Relaxed structures: Al3Sc(111) on Ta-ended Ta2AlC(0001) (211 MAX structure)

The metal film is strained to fit the substrate, and the learned potential PET-MAD placed it. DFT then relaxed the substrate's upper half and the film's two nearest planes, with the rest of the film rigid.

The substrate's slab alone (26 Al, 26 C and 52 Ta atoms), relaxed in r2SCAN+rVV10:
104
Lattice="-7.6717 -7.9726 0 3.0687 -10.6302 0 0 0 32.4335" pbc="T T F"
Al -4.606 -16.83 5.5
Al -3.071 -14.172 5.5
Al -4.606 -11.515 5.5
Al -1.537 -11.515 5.5
Al 1.532 -11.515 5.5
Al -6.14 -8.857 5.5
Al -3.071 -8.857 5.5
Al -0.003 -8.857 5.5
Al -4.606 -6.2 5.5
Al -1.537 -6.2 5.5
Al 1.532 -6.2 5.5
Al -3.071 -3.542 5.5
Al -0.003 -3.542 5.5
Ta -4.609 -15.056 7.719
Ta -1.54 -15.056 7.719
Ta -6.143 -12.399 7.719
Ta -3.074 -12.399 7.719
Ta -0.006 -12.399 7.719
Ta -4.609 -9.741 7.719
Ta -1.54 -9.741 7.719
Ta 1.529 -9.741 7.719
Ta -6.143 -7.084 7.719
Ta -3.074 -7.084 7.719
Ta -0.006 -7.084 7.719
Ta -1.54 -4.426 7.719
Ta -0.006 -1.768 7.719
C -3.071 -15.944 8.976
C -4.606 -13.286 8.976
C -1.537 -13.286 8.976
C -6.14 -10.629 8.976
C -3.071 -10.629 8.976
C -0.003 -10.629 8.976
C 3.066 -10.629 8.976
C -4.606 -7.971 8.976
C -1.537 -7.971 8.976
C 1.532 -7.971 8.976
C -3.072 -5.314 8.976
C -0.003 -5.314 8.976
C -1.537 -2.656 8.976
Ta -4.603 -16.831 10.237
Ta -3.069 -14.174 10.237
Ta -4.603 -11.516 10.237
Ta -1.534 -11.516 10.237
Ta 1.534 -11.516 10.237
Ta -6.137 -8.859 10.237
Ta -3.069 -8.858 10.237
Ta 0 -8.858 10.237
Ta -4.603 -6.201 10.237
Ta -1.534 -6.201 10.237
Ta 1.534 -6.201 10.237
Ta -3.069 -3.543 10.237
Ta 0 -3.543 10.237
Al -4.603 -15.059 12.456
Al -1.534 -15.059 12.456
Al -6.137 -12.402 12.456
Al -3.069 -12.402 12.456
Al 0 -12.402 12.456
Al -4.603 -9.744 12.456
Al -1.534 -9.744 12.456
Al 1.534 -9.744 12.456
Al -6.137 -7.087 12.456
Al -3.069 -7.087 12.456
Al 0 -7.087 12.456
Al -1.534 -4.429 12.456
Al 0 -1.772 12.456
Ta -4.601 -16.832 14.699
Ta -3.067 -14.174 14.699
Ta -4.601 -11.517 14.699
Ta -1.533 -11.517 14.699
Ta 1.536 -11.517 14.699
Ta -6.136 -8.859 14.699
Ta -3.067 -8.859 14.699
Ta 0.002 -8.859 14.699
Ta -4.601 -6.201 14.699
Ta -1.533 -6.201 14.699
Ta 1.536 -6.201 14.699
Ta -3.067 -3.544 14.699
Ta 0.002 -3.544 14.699
C -3.067 -15.946 15.964
C -4.601 -13.288 15.964
C -1.532 -13.289 15.964
C -6.135 -10.631 15.964
C -3.067 -10.631 15.964
C 0.002 -10.631 15.964
C -7.67 -7.973 15.964
C -4.601 -7.973 15.964
C -1.532 -7.973 15.964
C 1.536 -7.973 15.964
C -3.067 -5.316 15.964
C 0.002 -5.316 15.964
C -1.532 -2.658 15.964
Ta -4.6 -15.06 17.164
Ta -1.532 -15.06 17.164
Ta -6.135 -12.403 17.164
Ta -3.066 -12.403 17.164
Ta 0.003 -12.403 17.164
Ta -4.6 -9.745 17.164
Ta -1.532 -9.745 17.164
Ta 1.537 -9.745 17.164
Ta -6.135 -7.088 17.164
Ta -3.066 -7.088 17.164
Ta 0.003 -7.088 17.164
Ta -1.532 -4.43 17.164
Ta 0.003 -1.773 17.164

The strained film alone (48 Al and 16 Sc atoms), relaxed in r2SCAN+rVV10:
64
Lattice="-7.6717 -7.9726 0 3.0687 -10.6302 0 0 0 32.4335" pbc="T T F"
Al -3.91 -14.56 19.203
Al -1.981 -12.555 19.202
Al -4.682 -11.887 19.203
Al -0.074 -10.574 19.203
Al -5.444 -9.245 19.203
Al 1.855 -8.569 19.202
Al -0.846 -7.9 19.203
Al -3.515 -7.24 19.202
Al -6.216 -6.572 19.203
Al -1.608 -5.259 19.203
Al 0.321 -3.254 19.202
Al -2.38 -2.585 19.203
Sc -2.757 -9.9 19.427
Sc 1.079 -5.914 19.427
Sc -4.291 -4.585 19.427
Sc -0.455 -0.599 19.427
Al -4.668 -17.627 21.72
Al -2.78 -15.665 21.721
Al -5.424 -15.011 21.72
Al -0.832 -13.641 21.72
Al -6.203 -12.312 21.72
Al 1.055 -11.678 21.721
Al -1.588 -11.025 21.72
Al -4.315 -10.35 21.721
Al -6.958 -9.696 21.72
Al -2.367 -8.326 21.72
Al -0.479 -6.363 21.721
Al -3.122 -5.709 21.72
Sc -3.524 -13 21.776
Sc 0.312 -9.014 21.776
Sc -5.058 -7.685 21.776
Sc -1.222 -3.699 21.776
Sc -4.291 -16.1 24.148
Al -2.374 -14.107 24.148
Al -5.059 -13.443 24.148
Sc -0.456 -12.114 24.148
Al -3.141 -11.449 24.148
Sc -5.826 -10.785 24.148
Al 1.462 -10.121 24.148
Al -1.223 -9.456 24.148
Al -3.908 -8.792 24.148
Al -6.593 -8.128 24.148
Al 0.695 -7.463 24.148
Sc -1.99 -6.799 24.148
Al -4.675 -6.134 24.148
Al -0.072 -4.806 24.148
Al -2.757 -4.141 24.148
Al -0.839 -2.148 24.148
Al -3.908 -14.55 26.503
Al -1.99 -12.557 26.503
Al -4.675 -11.892 26.503
Al -0.072 -10.564 26.503
Sc -2.757 -9.899 26.503
Al -5.442 -9.235 26.503
Al 1.846 -8.57 26.503
Al -0.839 -7.906 26.503
Al -3.524 -7.242 26.503
Al -6.209 -6.577 26.503
Sc 1.079 -5.913 26.503
Al -1.606 -5.248 26.503
Sc -4.291 -4.584 26.503
Al 0.312 -3.255 26.503
Al -2.374 -2.591 26.503
Sc -0.456 -0.598 26.503
